Relaxed point defects in ZrCu4Te4 (P-43m)

Each is one defect in a periodic cell, named by the atoms that it adds and removes. Nearby atoms may have rearranged, and its site needn't be the most stable one. Unless it was free, the lattice is the bulk crystal's, which may come from another functional.

Te in place of one Zr atom (Cu24Te25Zr5, charge -4), loosely relaxed in r2SCAN+rVV10:
54
Lattice="-6.0447 -6.0447 6.0447 -6.0447 6.0447 6.0447 -6.0447 0 -12.0893" pbc="T T T"
Cu -5.811 0.038 -8.929
Te -7.52 1.538 -7.669
Cu -11.932 3.009 -6.158
Cu -11.923 -2.899 -6.062
Zr -12.042 0.032 -6.083
Cu -8.994 -0.027 -6.121
Zr -6.054 -0.04 -6.015
Cu -2.997 0.026 -5.907
Te -10.597 -4.587 -4.61
Te -7.666 -1.619 -4.499
Te -10.384 1.427 -4.488
Te -13.031 4.042 -3.98
Cu -9.21 -3.177 -3.134
Cu -15.053 -3.014 -3.055
Cu -9.149 3.064 -3.056
Cu -12.071 -0.021 -3.027
Cu -6.202 0.027 -3.047
Te -4.717 -1.591 -1.659
Te -16.358 -1.574 -1.562
Te -10.502 -1.583 -1.578
Te -7.681 1.636 -1.583
Te -7.667 -4.486 -1.525
Te -13.668 1.512 -1.531
Te -10.379 4.456 -1.371
Te -1.194 -0.465 -0.276
Cu -3.51 0.19 -0.274
Cu -12.079 -3.043 -0.01
Cu -6.149 -3 0.034
Zr -12.113 -0.044 0.014
Cu -9.131 0.024 -0.007
Zr -6.194 0.025 -0.004
Cu -12.103 2.984 0.023
Cu -6.104 3.074 0.003
Cu -15.062 -0.036 0.053
Te -4.541 1.611 1.52
Te -10.578 -4.477 1.617
Te -13.615 -1.599 1.617
Te -7.729 -1.529 1.586
Te -10.552 1.552 1.604
Te -7.576 4.518 1.661
Cu -2.994 -2.985 2.972
Cu -6.091 0.023 2.981
Cu -9.107 3.056 3.047
Cu -9.149 -3.109 3.142
Cu -12.119 0.007 3.064
Te -7.158 -4.106 4.135
Te -4.401 -1.456 4.377
Te -10.547 -1.522 4.504
Te -7.584 1.609 4.453
Cu -9.022 0.033 6.006
Zr -12.091 0.041 6.121
Te -7.55 -1.568 7.544
Te -10.434 1.626 7.517
Cu -11.921 -0.09 9.102

Te in place of one Zr atom (Cu24Te25Zr5, charge -1, atomic moments summing to 0.7 μB), loosely relaxed in r2SCAN+rVV10:
54
Lattice="-6.0447 -6.0447 6.0447 -6.0447 6.0447 6.0447 -6.0447 0 -12.0893" pbc="T T T"
Te -7.559 -1.47 -10.302
Cu -5.967 0.084 -9.017
Cu -9.094 3.026 -9.038
Te -10.48 -1.559 -7.612
Te -7.576 1.597 -7.6
Cu -9.048 0.02 -6.069
Cu -11.999 -2.958 -5.959
Zr -12.076 -0.043 -6.018
Zr -6.066 -0.014 -6.039
Cu -11.969 2.958 -5.973
Te -10.607 -4.578 -4.577
Te -7.64 -1.573 -4.464
Te -13.644 -1.554 -4.427
Te -10.475 1.524 -4.447
Cu -9.21 -3.136 -3.141
Cu -12.081 0.015 -2.994
Cu -6.09 0.016 -3.042
Cu -9.07 3.053 -3.014
Te -7.622 -4.448 -1.588
Te -10.488 -1.561 -1.575
Te -4.566 -1.555 -1.581
Te -7.611 1.582 -1.57
Te -10.504 4.502 -1.553
Te -16.344 -1.471 -1.488
Te -13.615 1.597 -1.544
Cu -9.057 -6.023 -0.027
Cu -12.068 -2.999 0.007
Cu -6.087 -3.008 0.014
Zr -12.079 -0.007 0.011
Cu -9.072 0.011 -0.002
Zr -6.083 0.01 0.024
Cu -12.064 3.044 0.019
Cu -6.018 3.034 -0.034
Cu -15.025 0.08 0.087
Cu -3.077 0.112 0.068
Te -10.532 -4.49 1.549
Te -7.607 4.475 1.5
Te -13.615 -1.555 1.607
Te -7.636 -1.557 1.589
Te -10.51 1.578 1.574
Te -4.51 1.594 1.588
Cu -9.085 -3.09 3.035
Cu -12.074 0.027 3.027
Cu -6.011 -0.044 3.02
Cu -9.054 3.036 3.047
Te -10.503 -1.539 4.47
Te -7.602 1.484 4.47
Te -7.536 -4.264 4.564
Te -7.132 4.938 4.995
Zr -12.09 0.027 6.026
Cu -9.062 -0.022 6.082
Te -10.509 1.591 7.585
Cu -11.996 0.064 9.031
Cu -9.045 3.013 9.045

Te in place of one Zr atom (Cu24Te25Zr5, charge -3, atomic moments summing to 0.7 μB), loosely relaxed in r2SCAN+rVV10:
54
Lattice="-6.0447 -6.0447 6.0447 -6.0447 6.0447 6.0447 -6.0447 0 -12.0893" pbc="T T T"
Cu -5.791 0.055 -8.929
Te -10.43 -1.447 -7.69
Te -7.511 1.554 -7.67
Zr -12.053 0.019 -6.077
Cu -9.004 0.034 -6.116
Cu -11.942 3.034 -6.109
Cu -11.889 -2.893 -6.021
Zr -6.054 -0.034 -6.019
Cu -2.994 0.017 -5.908
Te -10.568 -4.588 -4.602
Te -13.598 -1.57 -4.527
Te -7.687 -1.594 -4.508
Te -10.419 1.474 -4.492
Te -13.086 4.085 -3.97
Cu -9.2 -3.163 -3.133
Cu -6.201 0.028 -3.054
Cu -12.08 -0.004 -3.028
Cu -9.131 3.061 -3.042
Te -4.737 -1.631 -1.688
Te -16.4 -1.577 -1.578
Te -10.506 -1.571 -1.592
Te -7.668 1.631 -1.57
Te -7.675 -4.493 -1.538
Te -13.672 1.512 -1.529
Te -10.382 4.46 -1.376
Te -1.129 -0.445 -0.264
Cu -3.493 0.068 -0.294
Cu -12.071 -3.033 -0.015
Cu -6.163 -3.015 0.026
Cu -15.075 -0.048 0.035
Zr -12.106 -0.042 0.013
Cu -9.129 0.026 -0.02
Zr -6.186 0.003 -0.017
Cu -12.111 2.996 0.029
Cu -6.08 3.057 0.021
Te -4.491 1.556 1.491
Te -10.577 -4.48 1.609
Te -13.621 -1.597 1.604
Te -7.725 -1.53 1.578
Te -10.552 1.551 1.595
Te -7.563 4.518 1.67
Cu -3.02 -3 2.982
Cu -6.069 0.017 2.979
Cu -9.097 3.042 3.039
Cu -9.144 -3.096 3.116
Cu -12.113 -0.002 3.06
Te -7.185 -4.083 4.197
Te -10.544 -1.539 4.503
Te -7.58 1.605 4.463
Cu -9.03 0.021 6.014
Zr -12.101 0.027 6.096
Te -10.457 1.613 7.52
Cu -9.036 -3.038 9.026
Cu -11.923 -0.019 9.097

Cu in place of one Te atom (Cu25Te23Zr6, charge +1), loosely relaxed in r2SCAN+rVV10:
54
Lattice="-6.0447 -6.0447 6.0447 -6.0447 6.0447 6.0447 -6.0447 0 -12.0893" pbc="T T T"
Cu -6.032 0.011 -9.069
Te -7.587 1.571 -7.654
Te -10.517 -1.606 -7.589
Cu -9.06 0.004 -6.074
Zr -12.019 -5.965 -5.961
Cu -12.041 -3.038 -6.003
Zr -12.085 -0.003 -6.034
Zr -6.056 0.003 -6.036
Cu -3.038 0.009 -6.02
Cu -12.079 3.045 -6.046
Cu -10.483 -4.471 -4.462
Te -13.634 -1.596 -4.483
Te -7.636 -1.608 -4.517
Te -10.512 1.568 -4.49
Cu -9.03 -2.993 -2.988
Cu -12.094 0.004 -3.028
Cu -6.06 -0.022 -3.026
Cu -9.072 3.008 -3.007
Te -7.643 -4.515 -1.602
Te -10.556 -1.602 -1.602
Te -4.469 -1.557 -1.581
Te -13.677 1.562 -1.559
Te -7.609 1.553 -1.575
Te -10.517 4.521 -1.6
Cu -12.121 -3.007 0.012
Cu -6.035 -3.031 -0.033
Cu -15.115 0.024 0.01
Zr -12.094 -0.004 -0.005
Cu -9.057 -0.029 -0.031
Zr -6.05 -0.017 0.012
Cu -3.012 0.012 -0.011
Cu -12.07 3.023 -0.033
Cu -6.049 3.02 0.011
Te -1.546 -1.541 1.539
Te -10.503 1.551 1.531
Te -10.551 -4.474 1.575
Te -7.616 -1.599 1.555
Te -13.699 -1.53 1.573
Te -4.477 1.549 1.579
Te -7.613 4.49 1.587
Cu -9.067 -3.048 3.048
Cu -12.076 0.003 3.005
Cu -6.051 -0.027 3.029
Cu -9.075 3.003 3.026
Te -7.581 -4.489 4.503
Te -10.531 -1.566 4.472
Te -7.591 1.572 4.483
Zr -12.109 -0.008 6.041
Cu -9.061 -0.009 6.025
Te -10.51 1.551 7.592
Cu -9.046 3.039 9.029
Cu -9.1 -2.99 9.087
Cu -12.089 0.015 9.076
Te -10.546 -1.532 10.535

Cu in place of one Te atom (Cu25Te23Zr6, charge -1), loosely relaxed in r2SCAN+rVV10:
54
Lattice="-6.0447 -6.0447 6.0447 -6.0447 6.0447 6.0447 -6.0447 0 -12.0893" pbc="T T T"
Cu -6.043 0.051 -9.018
Te -10.462 -1.574 -7.542
Te -7.614 1.602 -7.454
Cu -12.048 3.071 -6.064
Cu -12.024 -2.984 -6.01
Zr -12.024 0.047 -6.001
Zr -6.01 -0.013 -5.96
Zr -11.87 -5.919 -5.87
Cu -9.043 -0.031 -5.913
Cu -10.41 -4.42 -4.493
Te -13.592 4.471 -4.503
Te -7.596 -1.616 -4.413
Te -13.646 -1.436 -4.416
Te -10.474 1.611 -4.434
Cu -12.778 -3.93 -3.934
Cu -15.026 -2.985 -2.96
Cu -12.003 0.049 -2.963
Cu -6.018 -0.013 -2.994
Cu -15.027 3.057 -2.999
Cu -8.987 3.068 -2.974
Te -7.617 -4.403 -1.611
Te -10.443 -1.614 -1.608
Te -10.495 4.558 -1.593
Te -16.53 -1.558 -1.544
Te -4.411 -1.524 -1.532
Te -13.617 1.58 -1.508
Te -7.548 1.579 -1.536
Cu -9.022 -5.977 -0.024
Cu -6.022 -2.998 -0.019
Zr -12.01 -0.013 -0.004
Cu -9.024 -0.029 -0.023
Zr -5.99 0.02 0.046
Cu -2.933 0.044 0.046
Cu -12.048 3.057 0.015
Cu -5.984 3.053 0.036
Cu -12.012 -2.972 0.058
Cu -15.133 0.185 0.122
Te -10.473 -4.466 1.612
Te -13.643 -1.476 1.579
Te -7.553 -1.545 1.594
Te -10.453 1.585 1.553
Te -4.416 1.581 1.611
Te -7.577 4.525 1.573
Cu -12.063 0.073 3.042
Cu -9.027 3.049 3.039
Cu -8.992 -3.019 3.087
Cu -5.979 -0.002 3.07
Te -7.514 -4.506 4.497
Te -10.487 -1.52 4.484
Te -7.55 1.586 4.481
Zr -12.081 0.057 6.049
Cu -9.05 0.078 6.018
Te -10.488 1.599 7.628
Cu -12.024 -0.02 9.115

Cu in place of one Te atom (Cu25Te23Zr6, charge -3), loosely relaxed in r2SCAN+rVV10:
54
Lattice="-6.0447 -6.0447 6.0447 -6.0447 6.0447 6.0447 -6.0447 0 -12.0893" pbc="T T T"
Cu -5.861 0.136 -9.093
Te -10.462 -1.509 -7.598
Te -7.557 1.571 -7.483
Cu -11.869 -3.066 -6.08
Cu -12.056 3.067 -6.063
Zr -12.044 0.028 -6.01
Zr -6.039 -0.055 -5.928
Cu -9.034 -0.011 -5.915
Zr -11.873 -5.842 -5.801
Cu -10.392 -4.336 -4.521
Te -13.609 4.457 -4.507
Te -7.637 -1.658 -4.394
Te -13.688 -1.403 -4.421
Te -10.479 1.604 -4.438
Cu -12.718 -3.827 -3.963
Cu -6.034 -0.057 -2.986
Cu -12.014 0.053 -2.964
Cu -15.016 3.058 -2.984
Cu -9.001 3.061 -2.966
Cu -15.009 -2.989 -2.925
Te -7.639 -4.426 -1.585
Te -10.462 -1.63 -1.613
Te -10.496 4.573 -1.592
Te -4.429 -1.55 -1.516
Te -16.515 -1.533 -1.505
Te -13.616 1.572 -1.489
Te -7.552 1.565 -1.546
Cu -9.033 -6.019 0.021
Cu -6.058 -3.002 -0.002
Zr -12.027 -0.029 0.002
Cu -9.038 -0.037 -0.038
Zr -5.993 0.023 0.048
Cu -2.935 0.015 0.033
Cu -12.038 3.051 0.021
Cu -5.99 3.062 0.001
Cu -12.019 -2.997 0.072
Cu -15.135 0.182 0.176
Te -10.477 -4.486 1.631
Te -13.629 -1.5 1.593
Te -7.59 -1.533 1.581
Te -10.46 1.578 1.551
Te -4.41 1.617 1.582
Te -7.563 4.493 1.585
Cu -5.987 0.024 3.033
Cu -12.078 0.065 3.036
Cu -9.045 3.044 3.037
Cu -8.985 -3.001 3.113
Te -7.553 -4.545 4.462
Te -10.502 -1.497 4.459
Te -7.561 1.572 4.468
Cu -9.077 0.097 6.029
Zr -12.082 0.052 6.063
Te -10.516 1.622 7.646
Cu -12.019 -0.033 9.118

Cu in place of one Te atom (Cu25Te23Zr6, charge -2, atomic moments summing to 0.6 μB), loosely relaxed in r2SCAN+rVV10:
54
Lattice="-6.0447 -6.0447 6.0447 -6.0447 6.0447 6.0447 -6.0447 0 -12.0893" pbc="T T T"
Cu -5.926 0.074 -9.061
Te -10.471 -1.554 -7.554
Te -7.595 1.587 -7.472
Cu -12.057 3.075 -6.058
Cu -11.944 -3.036 -6.017
Zr -6.025 -0.031 -5.956
Zr -12.042 0.05 -6.012
Cu -9.046 -0.024 -5.916
Zr -11.872 -5.863 -5.829
Cu -10.391 -4.408 -4.462
Te -13.604 4.469 -4.495
Te -7.617 -1.631 -4.405
Te -13.649 -1.431 -4.433
Te -10.48 1.608 -4.435
Cu -12.737 -3.889 -3.919
Cu -6.025 -0.025 -2.997
Cu -12.012 0.053 -2.964
Cu -15.027 3.064 -2.982
Cu -8.996 3.062 -2.974
Cu -15.021 -2.971 -2.947
Te -7.625 -4.414 -1.609
Te -10.457 -1.624 -1.613
Te -10.493 4.543 -1.577
Te -16.527 -1.539 -1.52
Te -4.422 -1.532 -1.536
Te -13.622 1.575 -1.499
Te -7.55 1.574 -1.543
Cu -9.029 -5.991 -0.016
Cu -6.033 -3 -0.024
Zr -12.023 -0.022 -0.004
Cu -9.034 -0.034 -0.035
Zr -5.99 0.022 0.044
Cu -2.931 0.024 0.032
Cu -12.051 3.05 0.019
Cu -5.985 3.054 0.024
Cu -12.017 -2.986 0.062
Cu -15.127 0.181 0.158
Te -10.472 -4.474 1.614
Te -13.63 -1.495 1.59
Te -7.567 -1.54 1.582
Te -10.457 1.577 1.551
Te -4.409 1.591 1.597
Te -7.568 4.516 1.569
Cu -12.064 0.063 3.037
Cu -9.037 3.053 3.026
Cu -8.993 -3.003 3.095
Cu -5.982 0.009 3.056
Te -7.544 -4.521 4.475
Te -10.491 -1.508 4.483
Te -7.559 1.59 4.467
Cu -9.061 0.1 6.023
Zr -12.084 0.06 6.052
Te -10.503 1.613 7.635
Cu -12.027 -0.02 9.115

Zr in place of one Te atom (Cu24Te23Zr7, charge +2, atomic moments summing to 1.3 μB), loosely relaxed in r2SCAN+rVV10:
54
Lattice="-6.0447 -6.0447 6.0447 -6.0447 6.0447 6.0447 -6.0447 0 -12.0893" pbc="T T T"
Cu -9.026 -2.985 -9.072
Cu -6.149 -0.073 -8.958
Te -7.709 1.549 -7.494
Te -10.591 4.535 -7.52
Cu -12.019 -2.988 -6.048
Zr -12.061 0.041 -6.02
Cu -12.057 3.048 -5.986
Cu -9.123 -0.144 -5.865
Zr -6.02 -0.041 -5.943
Zr -11.904 -5.801 -5.767
Cu -9.922 -4.017 -5.219
Te -7.609 -1.666 -4.409
Te -10.511 1.556 -4.402
Zr -11.804 -3.403 -3.338
Cu -12.034 -0.106 -2.979
Cu -6.056 -0.008 -2.985
Cu -9.027 3.036 -2.976
Cu -15.148 -2.957 -2.911
Te -7.641 -4.439 -1.607
Te -10.365 -1.614 -1.567
Te -10.509 4.518 -1.564
Te -4.433 -1.53 -1.55
Te -13.631 1.562 -1.547
Te -7.567 1.59 -1.525
Cu -14.978 -0.1 -0.073
Cu -9.039 -5.988 0.004
Cu -12.036 -3.03 -0.041
Cu -6.036 -3.016 -0.038
Zr -12.039 -0.002 0.037
Zr -6.001 0.004 0.042
Cu -2.969 0.027 0.02
Cu -12.068 3.027 0.01
Cu -6.007 3.053 0.05
Cu -8.961 0.071 0.091
Te -10.51 -4.474 1.612
Te -13.616 -1.578 1.567
Te -7.574 -1.572 1.596
Te -10.496 1.573 1.581
Te -4.437 1.593 1.605
Te -7.605 4.513 1.6
Cu -6.045 0.047 3.024
Cu -9.052 3.037 3.047
Cu -9.021 -3.031 3.095
Cu -12.098 0.034 3.055
Te -7.536 -4.504 4.532
Te -10.511 -1.532 4.486
Te -4.468 -1.518 4.463
Te -7.558 1.612 4.511
Cu -9.134 0.131 5.97
Zr -12.112 0.035 6.064
Te -7.688 -1.514 7.643
Te -10.521 1.598 7.635
Te -7.576 4.498 7.576
Cu -12.073 0.012 9.107

Zr in place of one Te atom (Cu24Te23Zr7, charge +4), loosely relaxed in r2SCAN+rVV10:
54
Lattice="-6.0447 -6.0447 6.0447 -6.0447 6.0447 6.0447 -6.0447 0 -12.0893" pbc="T T T"
Cu -6.114 0.03 -9.12
Te -7.809 1.523 -7.552
Te -10.586 -1.675 -7.542
Zr -6.052 -0.049 -6.053
Cu -3.075 0.001 -6.076
Cu -9.215 -0.152 -5.886
Zr -12.085 -5.888 -5.839
Te -7.641 -1.725 -4.566
Te -10.566 1.55 -4.455
Zr -11.998 -3.334 -3.313
Cu -9.047 3.018 -3.06
Cu -12.063 -0.14 -3.044
Cu -6.072 -0.012 -3.048
Cu -6.976 -2.118 -2.102
Te -7.737 -4.549 -1.723
Te -10.38 -1.669 -1.667
Te -13.626 1.496 -1.651
Te -10.548 4.526 -1.697
Te -4.406 -1.551 -1.58
Te -7.602 1.579 -1.584
Cu -14.81 -0.409 -0.396
Cu -12.07 -3.058 -0.147
Cu -12.053 2.986 -0.113
Cu -6.092 -3.04 -0.024
Zr -12.043 -0.023 -0.027
Cu -8.98 0.046 0.04
Zr -6.067 -0.029 -0.002
Cu -6.06 3.021 0.019
Cu -3.015 0.027 0.073
Te -10.568 -4.506 1.544
Te -13.599 -1.63 1.496
Te -10.515 1.563 1.513
Te -7.679 4.49 1.53
Te -7.633 -1.594 1.589
Te -4.531 1.535 1.599
Cu -9.099 -3.072 3.034
Cu -12.077 0.001 2.988
Cu -6.08 -0.043 3.037
Cu -9.069 2.993 2.983
Cu -3.146 3.057 3.094
Te -7.668 -4.585 4.467
Te -10.552 -1.581 4.455
Te -7.608 1.582 4.47
Te -4.652 4.512 4.494
Cu -9.189 0.117 5.906
Cu -6.268 -2.974 5.974
Zr -12.163 -0.011 6.002
Zr -6.079 0.027 6.045
Cu -6.094 3.041 6.073
Te -7.823 -1.508 7.613
Te -10.596 1.577 7.577
Te -7.663 4.447 7.58
Cu -12.163 -0.001 9.027
Cu -9.108 2.989 9.068

Zr in place of one Te atom (Cu24Te23Zr7, charge -2, atomic moments summing to 1.2 μB), loosely relaxed in r2SCAN+rVV10:
54
Lattice="-6.0447 -6.0447 6.0447 -6.0447 6.0447 6.0447 -6.0447 0 -12.0893" pbc="T T T"
Cu -5.814 0.227 -9.101
Te -7.534 1.533 -7.572
Cu -11.426 -3.166 -6.222
Cu -9.132 0.077 -6.077
Zr -6.202 -0.112 -5.861
Cu -3.16 -0.096 -5.932
Zr -11.723 -5.815 -5.76
Te -10.596 1.553 -4.543
Te -13.106 -2.072 -4.426
Te -7.934 -1.608 -4.349
Te -4.52 1.469 -4.348
Zr -10.426 -3.576 -3.707
Cu -15.045 -2.97 -2.969
Cu -12.002 -0.123 -3.042
Cu -6.211 -0.04 -2.933
Cu -9.274 2.957 -2.904
Te -13.589 1.648 -1.925
Te -16.539 -1.521 -1.556
Te -7.922 -4.445 -1.505
Te -4.55 -1.564 -1.536
Te -7.734 1.528 -1.455
Te -10.663 4.486 -1.497
Te -10.594 -1.558 -1.358
Cu -6.196 -3.015 -0.009
Zr -12.65 -0.021 0.033
Cu -2.975 0.048 -0.034
Cu -12.345 2.982 0.015
Cu -6.108 3.024 0.024
Cu -12.08 -3.097 0.118
Cu -9.124 -0.034 0.118
Zr -6.092 -0.001 0.069
Cu -15.326 1.521 0.125
Te -1.513 -1.458 1.5
Te -10.756 1.493 1.521
Te -4.453 1.637 1.525
Te -7.683 4.414 1.629
Te -7.672 -1.551 1.665
Te -13.632 -1.853 1.762
Cu -13.747 1.74 1.934
Cu -3.084 -2.924 2.825
Cu -12.269 -0.033 3.05
Cu -6.079 0.127 2.99
Cu -9.26 2.921 3.002
Cu -9.076 -3.097 3.174
Te -4.414 -1.352 4.305
Te -7.462 -4.506 4.528
Te -10.619 -1.53 4.476
Te -7.607 1.637 4.473
Cu -9.381 0.318 5.741
Zr -6.122 -0.085 6.042
Zr -12.29 -0.011 6.048
Cu -6.051 3.127 6.007
Te -10.66 1.572 7.57
Cu -12.119 -0.084 9.103

Zr in place of one Te atom (Cu24Te23Zr7, charge -4, atomic moments summing to 1.3 μB), loosely relaxed in r2SCAN+rVV10:
54
Lattice="-6.0447 -6.0447 6.0447 -6.0447 6.0447 6.0447 -6.0447 0 -12.0893" pbc="T T T"
Cu -5.763 0.179 -9.077
Te -7.497 1.535 -7.606
Cu -11.421 -3.159 -6.173
Cu -9.129 0.1 -6.077
Zr -6.224 -0.121 -5.866
Cu -3.146 -0.11 -5.903
Zr -11.682 -5.8 -5.739
Te -10.648 1.555 -4.586
Te -4.53 1.46 -4.352
Te -13.022 -2.123 -4.341
Te -7.963 -1.589 -4.336
Zr -10.4 -3.611 -3.609
Cu -15.03 -2.957 -2.983
Cu -12.067 -0.059 -3.02
Cu -6.226 -0.033 -2.935
Cu -9.332 2.879 -2.888
Te -13.63 1.747 -1.959
Te -4.559 -1.577 -1.564
Te -16.484 -1.481 -1.555
Te -7.982 -4.434 -1.514
Te -7.711 1.532 -1.435
Te -10.651 4.443 -1.446
Te -10.649 -1.481 -1.318
Cu -2.959 0.045 -0.075
Cu -6.182 -3.025 -0.007
Zr -12.909 -0.019 0.034
Cu -12.374 2.958 0.036
Cu -6.073 3.045 0.019
Cu -12.092 -3.083 0.118
Cu -9.03 -0.076 0.12
Zr -6.059 -0.007 0.076
Cu -15.33 1.538 0.141
Te -1.509 -1.445 1.472
Te -10.781 1.396 1.462
Te -4.419 1.635 1.505
Te -7.655 4.408 1.629
Te -7.623 -1.568 1.684
Te -13.644 -1.918 1.83
Cu -13.728 1.789 1.948
Cu -3.166 -2.856 2.787
Cu -9.337 2.901 2.908
Cu -12.285 -0.067 3.04
Cu -6.054 0.158 2.991
Cu -9.077 -3.101 3.175
Te -4.445 -1.338 4.347
Te -7.602 1.732 4.359
Te -7.431 -4.523 4.501
Te -10.548 -1.502 4.519
Cu -9.141 0.182 5.87
Cu -6.058 3.16 5.935
Zr -6.308 -0.06 6.032
Zr -12.298 0.016 5.996
Te -10.606 1.532 7.516
Cu -12.076 -0.085 9.065

Zr in place of one Te atom (Cu24Te23Zr7, charge +3, atomic moments summing to 0.6 μB), loosely relaxed in r2SCAN+rVV10:
54
Lattice="-6.0447 -6.0447 6.0447 -6.0447 6.0447 6.0447 -6.0447 0 -12.0893" pbc="T T T"
Cu -9.038 -2.985 -9.081
Cu -6.126 -0.051 -8.982
Te -10.496 -1.499 -7.627
Te -7.709 1.555 -7.498
Cu -11.983 -2.984 -6.075
Zr -12.053 0.059 -6.024
Cu -12.067 3.053 -5.972
Zr -6.021 -0.038 -5.937
Zr -11.92 -5.855 -5.797
Cu -9.122 -0.147 -5.844
Cu -9.934 -4.037 -5.246
Te -13.626 4.5 -4.505
Te -7.61 -1.667 -4.399
Te -10.511 1.562 -4.391
Zr -11.799 -3.378 -3.279
Cu -12.027 -0.119 -2.976
Cu -6.054 -0.005 -2.982
Cu -9.026 3.04 -2.966
Cu -15.144 -2.966 -2.923
Te -7.657 -4.434 -1.615
Te -10.516 4.525 -1.566
Te -10.364 -1.6 -1.548
Te -4.429 -1.532 -1.549
Te -13.638 1.577 -1.548
Te -7.57 1.59 -1.521
Cu -14.944 -0.158 -0.151
Cu -9.041 -5.984 0.004
Cu -12.041 -3.023 -0.037
Cu -6.041 -3.019 -0.045
Zr -6.006 -0.002 0.042
Cu -2.976 0.024 0.023
Cu -12.066 3.033 0.021
Zr -12.047 0.022 0.055
Cu -8.947 0.085 0.129
Cu -6.005 3.051 0.051
Te -10.516 -4.467 1.616
Te -13.628 -1.568 1.572
Te -7.572 -1.586 1.608
Te -10.494 1.58 1.592
Te -4.442 1.588 1.608
Te -7.612 4.514 1.597
Cu -6.059 0.048 3.026
Cu -9.048 3.041 3.049
Cu -9.025 -3.042 3.109
Cu -12.097 0.043 3.062
Te -7.527 -4.509 4.55
Te -10.509 -1.532 4.492
Te -7.565 1.614 4.515
Te -4.565 4.519 4.539
Cu -9.137 0.134 5.965
Zr -12.119 0.037 6.059
Te -7.658 -1.556 7.62
Te -10.518 1.599 7.628
Cu -12.078 0.023 9.082

Zr in place of one Te atom (Cu24Te23Zr7, charge +1, atomic moments summing to 0.6 μB), loosely relaxed in r2SCAN+rVV10:
54
Lattice="-6.0447 -6.0447 6.0447 -6.0447 6.0447 6.0447 -6.0447 0 -12.0893" pbc="T T T"
Cu -6.014 0.03 -9.066
Cu -9.034 -3.002 -9.048
Te -7.689 1.531 -7.498
Te -10.6 4.547 -7.504
Cu -12.002 -2.977 -6.059
Zr -6.028 -0.058 -5.951
Zr -12.067 0.031 -6.016
Cu -12.085 3.051 -5.988
Cu -9.125 -0.137 -5.873
Zr -11.919 -5.781 -5.704
Cu -9.907 -3.994 -5.255
Te -13.632 4.469 -4.484
Te -7.627 -1.671 -4.407
Te -10.517 1.564 -4.413
Zr -11.777 -3.426 -3.366
Cu -12.034 -0.092 -2.983
Cu -6.056 -0.014 -2.988
Cu -9.033 3.034 -2.977
Cu -15.141 -2.947 -2.866
Te -7.648 -4.44 -1.604
Te -10.363 -1.594 -1.566
Te -10.521 4.508 -1.57
Te -4.433 -1.528 -1.54
Te -13.633 1.554 -1.538
Te -7.567 1.585 -1.528
Cu -14.983 -0.099 -0.052
Cu -9.049 -6.013 -0.006
Cu -12.033 -3.037 -0.046
Cu -6.041 -3.016 -0.035
Zr -12.041 -0.009 0.039
Cu -2.956 0.019 0.045
Cu -12.072 3.029 0.007
Cu -6.01 3.049 0.047
Zr -5.997 0.01 0.052
Cu -8.97 0.064 0.086
Te -10.506 -4.486 1.602
Te -13.605 -1.589 1.569
Te -7.581 -1.566 1.596
Te -10.502 1.573 1.579
Te -4.436 1.613 1.61
Te -7.607 4.502 1.6
Cu -6.048 0.065 3.022
Cu -9.061 3.035 3.049
Cu -9.023 -3.039 3.099
Cu -12.099 0.031 3.055
Te -4.471 -1.49 4.439
Te -7.54 -4.498 4.542
Te -10.519 -1.538 4.483
Te -7.576 1.598 4.506
Cu -9.134 0.108 5.979
Zr -12.117 0.029 6.064
Te -10.528 1.59 7.636
Te -7.688 -1.52 7.65
Cu -12.082 0.013 9.106

Zr in place of one Te atom (Cu24Te23Zr7, charge +5, atomic moments summing to 0.6 μB), loosely relaxed in r2SCAN+rVV10:
54
Lattice="-6.0447 -6.0447 6.0447 -6.0447 6.0447 6.0447 -6.0447 0 -12.0893" pbc="T T T"
Cu -6.245 -0.134 -8.982
Te -10.575 -1.658 -7.555
Te -7.822 1.516 -7.54
Zr -6.038 -0.04 -6.027
Cu -12.115 3.023 -6.008
Zr -12.039 -5.856 -5.854
Cu -9.204 -0.173 -5.854
Te -7.62 -1.734 -4.555
Te -10.553 1.541 -4.436
Zr -12.049 -3.347 -3.338
Cu -9.044 3.027 -3.056
Cu -12.068 -0.161 -3.049
Cu -6.071 -0.016 -3.039
Cu -7.086 -2.052 -2.041
Te -7.725 -4.55 -1.718
Te -10.403 -1.715 -1.695
Te -13.616 1.498 -1.654
Te -10.534 4.517 -1.663
Te -4.426 -1.566 -1.594
Te -7.591 1.588 -1.588
Cu -14.832 -0.382 -0.387
Cu -12.075 -3.07 -0.138
Cu -12.042 2.97 -0.095
Cu -9.096 -6.02 -0.004
Cu -6.096 -3.041 -0.037
Zr -12.037 -0.04 -0.041
Cu -8.95 0.03 0.01
Zr -6.057 -0.027 -0.009
Cu -3.03 0.018 0.03
Cu -6.048 3.03 0.012
Te -13.608 -1.624 1.492
Te -10.496 1.535 1.496
Te -7.664 4.492 1.543
Te -10.565 -4.497 1.563
Te -7.62 -1.597 1.587
Te -4.516 1.545 1.587
Cu -9.088 -3.06 3.037
Cu -12.079 0.007 2.978
Cu -6.068 -0.032 3.028
Cu -9.076 2.99 2.969
Cu -3.145 3.052 3.091
Te -10.54 -1.567 4.447
Te -7.661 -4.602 4.456
Te -7.597 1.596 4.462
Te -4.66 4.512 4.494
Cu -6.324 -2.926 5.909
Cu -9.186 0.141 5.894
Zr -12.149 -0.004 6.007
Zr -6.068 0.036 6.043
Te -7.655 4.468 7.536
Te -7.84 -1.493 7.611
Te -10.581 1.599 7.574
Cu -12.145 0.008 9.017
Cu -9.083 3.006 9.061
